Relaxed structures from a DFT study of the aqueous equilibrium [NbF6(H2O)]⁻ + F⁻ ⇌ [NbF7]²⁻ + H2O

They can include metastable forms and fragments. Learned potentials proposed many of the starting structures.

A dissolved species (7 F and 1 Nb atoms, charge -2, singlet), relaxed in B3LYP-D4 in a continuum of water:
8
pbc="F F F"
Nb -0.007 0.055 -0.015
F -0.258 1.9 -0.678
F 0.912 0.073 -1.748
F 1.645 -0.95 0.423
F 0.822 1.198 1.352
F -0.5 -1.727 -0.744
F -1.949 0.234 -0.245
F -0.665 -0.783 1.654

A dissolved species (7 F and 1 Nb atoms, charge -2, singlet), relaxed in B3LYP-D4 in a continuum of water:
8
pbc="F F F"
Nb 0.013 0.049 -0.02
F -0.422 0.553 1.83
F -1.861 -0.098 -0.602
F -0.523 -1.718 0.751
F 1.426 0.955 -1.058
F 0.256 -1.136 -1.57
F -0.567 1.927 -0.19
F 1.677 -0.533 0.859

A dissolved species (7 F and 1 Nb atoms, charge -2, singlet), relaxed in B3LYP-D4 in a continuum of water:
8
pbc="F F F"
Nb 0.055 0.001 0.015
F -0.82 -0.513 -1.689
F -1.442 -1.053 0.777
F 0.702 -1.837 -0.225
F -1.353 1.397 -0.038
F 0.838 1.3 -1.231
F 0.052 0.63 1.875
F 1.969 0.075 0.515

A dissolved species (7 F and 1 Nb atoms, charge -2, singlet), relaxed in B3LYP-D4 in a continuum of water:
8
pbc="F F F"
Nb 0.034 -0.018 -0.038
F -1.343 0.475 1.323
F -0.19 1.914 -0.361
F -0.261 -1.723 0.901
F 0.441 -1.387 -1.401
F 1.755 0.519 -0.841
F -1.605 -0.072 -1.12
F 1.171 0.293 1.537

A dissolved species with 12 outer waters (7 F, 24 H, 1 Nb and 12 O atoms, charge -2, singlet), relaxed in B3LYP-D4 in a continuum of water:
44
pbc="F F F"
Nb 1.516 -1.268 1.383
F 0.294 -0.593 2.716
F -0.301 -1.35 0.408
F 1.103 -3.157 1.323
F 3.329 -0.534 1.367
F 2.093 -1.665 -0.46
F 1.252 0.62 0.731
F 2.33 -1.938 3.019
O -1.949 -3.539 -0.024
H -1.237 -2.895 0.16
H -2.548 -3.053 -0.637
O -1.239 -0.453 -2.012
H -1.28 0.534 -1.97
H -0.876 -0.718 -1.141
O 1.383 -0.727 -2.973
H 0.413 -0.681 -2.812
H 1.717 -1.165 -2.165
O -3.484 -1.997 -1.782
H -2.754 -1.343 -1.918
H -4.176 -1.509 -1.311
O 4.247 2.736 -1.706
H 3.31 2.419 -1.77
H 4.182 3.702 -1.66
O -3.275 -3.706 2.385
H -3.301 -4.646 2.614
H -2.802 -3.673 1.516
O -1.119 2.032 0.999
H -1.773 1.307 1.141
H -0.259 1.563 0.976
O -1.072 2.301 -1.784
H -1.192 2.317 -0.806
H -0.096 2.248 -1.885
O 1.707 1.742 -1.745
H 1.607 1.389 -0.836
H 1.669 0.929 -2.304
O -2.65 -0.254 1.347
H -1.846 -0.752 1.09
H -3.279 -0.429 0.631
O 4.969 1.663 0.779
H 4.347 0.927 0.926
H 4.716 2.042 -0.093
O -1.143 3.773 3.142
H -1.14 3.163 2.365
H -1.391 4.635 2.776

A dissolved species with 12 outer waters (7 F, 24 H, 1 Nb and 12 O atoms, charge -2, singlet), relaxed in B3LYP-D4 in a continuum of water:
44
pbc="F F F"
Nb 2.162 -0.572 -0.211
F 2.348 -0.428 1.732
F 0.472 0.411 -0.326
F 0.775 -1.923 0.452
F 3.684 -0.34 -1.393
F 1.467 -1.299 -1.896
F 2.701 1.308 0.019
F 3.23 -2.192 0.124
O 1.099 1.594 3.249
H 1.589 0.871 2.813
H 1.048 2.289 2.548
O -0.69 2.711 -2.725
H -1.296 3.087 -3.38
H -0.64 1.744 -2.947
O -1.341 0.294 3.398
H -1.045 -0.638 3.275
H -0.497 0.809 3.404
O 1.148 3.359 1.108
H 1.668 2.7 0.608
H 0.269 3.388 0.655
O -1.977 0.812 0.807
H -1.148 0.522 0.377
H -1.831 0.638 1.773
O -2.703 -1.331 -2.506
H -3.245 -0.766 -1.908
H -2.235 -1.957 -1.905
O 5.74 -2.798 -0.883
H 5.971 -3.624 -0.434
H 4.855 -2.569 -0.538
O -0.518 0.063 -3.376
H -1.338 -0.411 -3.082
H 0.198 -0.367 -2.872
O -4.143 0.232 -0.714
H -3.388 0.461 -0.114
H -4.43 1.078 -1.089
O -0.454 -2.28 2.839
H 0.194 -2.614 3.477
H 0.053 -2.15 2.008
O -1.33 3.371 -0.11
H -1.667 2.534 0.282
H -1.137 3.136 -1.049
O -1.278 -3.069 -0.887
H -1.812 -3.45 -0.174
H -0.526 -2.632 -0.43

A dissolved species (6 F, 2 H, 1 Nb and 1 O atoms, charge -1, singlet), relaxed in B3LYP-D4 in a continuum of water:
10
pbc="F F F"
Nb -0.429 -0.461 -0.307
F -1.309 -1.03 -1.94
F 1.103 -1.371 0.453
F -1.27 -2.138 0.175
F -1.438 1.141 -0.696
F -1.07 -0.046 1.484
F 0.907 0.013 -1.634
O 0.885 1.298 0.554
H 1.838 1.199 0.396
H 0.783 1.397 1.515

A dissolved species (6 F, 2 H, 1 Nb and 1 O atoms, charge -1, singlet), relaxed in B3LYP-D4 in a continuum of water:
10
pbc="F F F"
Nb 0.301 0.077 -0.625
F -1.434 -0.478 -1.267
F 0.848 -0.771 -2.282
F 0.704 -1.724 -0.015
F -0.727 1.67 -0.177
F 1.319 1.448 -1.54
F 1.568 0.504 0.776
O -0.921 -0.348 1.34
H -1.226 0.467 1.772
H -0.432 -0.844 2.017

A dissolved species with 12 outer waters (6 F, 24 H, 1 Nb and 12 O atoms, charge -1, singlet), relaxed in B3LYP-D4 in a continuum of water:
43
pbc="F F F"
Nb -1.428 0.136 -2.894
F -2.426 -1.227 -1.991
F -2.778 1.416 -2.51
F -0.028 -1.136 -3.221
F -0.587 0.584 -1.207
F -2.258 -0.303 -4.541
F -0.373 1.487 -3.754
O -1.865 -0.879 2.443
H -0.9 -1.023 2.557
H -1.942 -0.001 1.996
O 0.873 -1.484 2.423
H 0.791 -2.307 1.873
H 1.434 -1.715 3.179
O -0.691 3.444 2.444
H 0.035 3.763 1.849
H -0.237 3.064 3.211
O 1.734 0.105 0.355
H 1.454 -0.389 1.165
H 0.904 0.392 -0.066
O -2.179 -2.741 0.448
H -2.14 -2.049 1.158
H -2.314 -2.244 -0.377
O 1.239 4.262 0.702
H 1.988 3.616 0.77
H 1.626 5.124 0.913
O 3.191 2.359 0.871
H 2.688 1.518 0.723
H 3.533 2.293 1.775
O -2.093 1.511 1.096
H -1.592 1.326 0.284
H -1.572 2.207 1.569
O 1.886 -2.155 -1.305
H 1.95 -1.337 -0.76
H 1.291 -1.906 -2.034
O -1.346 4.087 -4.541
H -0.613 4.566 -4.956
H -0.962 3.23 -4.289
O 0.452 -3.498 0.641
H 0.935 -3.09 -0.119
H -0.504 -3.277 0.497
O 0.935 -6.191 0.925
H 1.13 -6.316 1.865
H 0.759 -5.223 0.833

A dissolved species with 12 outer waters (6 F, 24 H, 1 Nb and 12 O atoms, charge -1, singlet), relaxed in B3LYP-D4 in a continuum of water:
43
pbc="F F F"
Nb 0.2 -0.511 2.783
F 0.594 -2.18 1.914
F 0.223 -1.41 4.474
F 0.157 0.343 1.072
F 2.075 -0.143 2.91
F -1.677 -0.879 2.614
F -0.197 1.139 3.637
O -3.079 0.207 0.341
H -2.758 1.12 0.266
H -2.7 -0.119 1.177
O 1.819 3.21 -0.561
H 2.338 2.536 -0.065
H 0.924 3.202 -0.148
O -2.42 3.003 -1.626
H -2.047 2.303 -2.217
H -3.325 2.714 -1.432
O 0.73 -4.689 -2.309
H 1.577 -5.102 -2.087
H 0.724 -3.843 -1.802
O -1.215 1.071 -3.143
H -1.426 0.211 -2.68
H -1.508 0.96 -4.06
O 0.591 -2.288 -0.951
H 1.319 -1.653 -1.172
H 0.611 -2.369 0.018
O -1.803 -1.134 -1.748
H -2.233 -0.716 -0.966
H -0.965 -1.534 -1.416
O 3.355 1.146 0.573
H 3.127 0.491 -0.128
H 2.999 0.767 1.393
O 1.486 1.617 -2.801
H 0.524 1.449 -2.93
H 1.549 2.254 -2.047
O 2.556 -0.49 -1.538
H 3.273 -0.857 -2.076
H 2.164 0.255 -2.079
O -0.74 3.013 0.542
H -0.616 2.078 0.774
H -1.372 3.003 -0.219
O -1.977 -2.757 5.755
H -1.648 -3.108 6.596
H -1.207 -2.312 5.361

A dissolved species with 12 outer waters (7 F, 24 H, 1 Nb and 12 O atoms, charge -2, singlet), relaxed in B3LYP-D4 in a continuum of water:
44
pbc="F F F"
Nb 1.915 -0.523 -0.629
F 1.582 0.34 -2.351
F 3.632 0.333 -1.069
F 0.917 -1.937 -1.577
F 0.066 0.231 -0.409
F 2.164 0.765 0.819
F 1.302 -1.58 0.934
F 3.209 -1.987 -0.602
O -1.766 -2.051 -2.213
H -0.828 -2.147 -1.95
H -2.181 -1.633 -1.43
O 0.194 1.212 2.821
H 0.899 1.113 2.152
H -0.259 0.34 2.809
O -0.714 2.836 -0.906
H -1.372 2.714 -1.631
H -0.332 1.945 -0.786
O -1.308 5.479 2.714
H -1.446 4.568 2.349
H -2.193 5.778 2.97
O -2.411 -0.634 0.182
H -1.565 -0.189 -0.042
H -3.069 0.076 0.23
O -1.686 -3.486 4.054
H -1.416 -2.747 3.458
H -1.666 -4.274 3.492
O -0.939 -1.355 2.467
H -0.134 -1.543 1.938
H -1.617 -1.151 1.786
O -2.417 2.306 -3.025
H -3.277 1.973 -2.73
H -1.911 1.5 -3.306
O -0.905 0.144 -3.721
H -1.295 -0.633 -3.256
H -0.039 0.263 -3.284
O -1.649 2.963 1.697
H -1.389 2.964 0.745
H -1.005 2.345 2.119
O 6.001 -0.881 -1.864
H 6.552 -0.133 -2.138
H 5.158 -0.473 -1.581
O 2.63 -4.594 0.186
H 1.782 -4.57 0.653
H 2.787 -3.666 -0.075

A dissolved species with 12 outer waters (7 F, 24 H, 1 Nb and 12 O atoms, charge -2, singlet), relaxed in B3LYP-D4 in a continuum of water:
44
pbc="F F F"
Nb 0.2 1.648 0.652
F 0.378 2.527 -1.085
F 1.435 3.148 0.999
F 0.422 0.112 -0.574
F -1.683 1.571 -0.061
F -0.755 2.705 1.957
F -0.567 0.213 1.804
F 1.808 0.803 1.384
O 3.008 -1.328 -1.922
H 3.885 -1.64 -2.19
H 2.95 -1.52 -0.949
O 2.743 1.368 -2.332
H 1.84 1.609 -2.058
H 2.82 0.393 -2.173
O 3.941 2.899 -0.294
H 3.616 2.335 -1.03
H 3.138 3.051 0.238
O -1.425 -2.271 1.1
H -1.305 -2.255 0.118
H -1.112 -1.384 1.384
O -4.058 -1.491 0.882
H -3.177 -1.905 1.055
H -4.725 -2.145 1.137
O -1.036 -1.943 -1.62
H -1.862 -1.416 -1.731
H -0.377 -1.258 -1.387
O -3.242 -0.237 -1.518
H -3.678 -0.688 -0.764
H -2.698 0.454 -1.091
O 2.804 -1.708 0.766
H 2.413 -0.853 1.032
H 2.143 -2.39 1.036
O 0.956 -3.619 1.571
H 0.071 -3.201 1.432
H 0.963 -4.386 0.979
O -3.8 1.154 1.712
H -3.041 1.398 1.145
H -3.976 0.216 1.475
O -2.893 1.107 4.316
H -3.235 1.128 3.388
H -3.686 1.127 4.871
O 3.419 2.126 -4.894
H 4.202 2.686 -4.787
H 3.175 1.861 -3.975
